Relaxed structures: I4/mmm In(101) on Pm-3m PaIr3(111)

3 cells of In(101) on 1 of PaIr3(111), with [13-1] along [10-1]; the film is strained by +0.0% and −0.6% in the plane and +0.7% along its normal. The learned potential PET-MAD placed the film on the substrate, for up to three pairs of terminations. DFT then relaxed up to 6 Å on each side of the interface, with the rest of the substrate held and the rest of the film rigid, and the same atoms of each slab alone.

The interface (In15Ir15Pa5), relaxed in r2SCAN+rVV10:
35
Lattice="5.7266 0 0 -2.8633 4.9594 0 0 0 38.4" pbc="T T F"
Pa -0.006 3.294 7.641
Ir 1.441 0.835 7.711
Ir 4.285 0.821 7.712
Ir 2.856 3.295 7.717
Pa 2.861 4.954 9.943
Ir -1.419 2.486 10.048
Ir -0.001 4.945 10.049
Ir 1.417 2.484 10.05
Ir 0 1.653 12.369
Pa 2.863 1.653 12.369
Ir -1.432 4.133 12.369
Ir 1.432 4.133 12.369
Ir 1.421 0.82 14.705
Ir 4.314 0.817 14.713
Pa 0.002 3.307 14.694
Ir 2.865 3.322 14.707
Ir 2.87 0.017 16.984
Ir 1.458 2.468 16.983
Ir 4.289 2.472 16.984
Pa -2.855 4.958 17.144
In 2.843 1.676 19.233
In 0.004 3.308 19.186
In 5.389 0.029 20.514
In 0.538 2.942 22.102
In 3.301 1.598 22.293
In -1.819 4.574 23.034
In 0.172 1.037 25.437
In 3.035 2.69 25.437
In 0.172 4.343 25.437
In 2.094 1.011 28.087
In -0.77 2.664 28.087
In 2.094 4.317 28.087
In 4.015 1.003 30.803
In 1.151 2.657 30.803
In -1.712 4.31 30.803

The strained slab of I4/mmm In(101) alone (In15), relaxed in r2SCAN+rVV10:
15
Lattice="5.7266 0 0 -2.8633 4.9594 0 0 0 24" pbc="T T F"
In 2.133 1.28 6.465
In -0.729 2.933 6.462
In 2.134 4.588 6.464
In 4.005 1.204 9.268
In 1.141 2.857 9.268
In -1.722 4.51 9.268
In 0.228 1.311 11.988
In 3.092 2.964 11.988
In 0.228 4.617 11.988
In 2.15 1.284 14.639
In -0.714 2.937 14.639
In 2.15 4.59 14.639
In 4.071 1.277 17.355
In 1.207 2.93 17.355
In -1.656 4.583 17.355
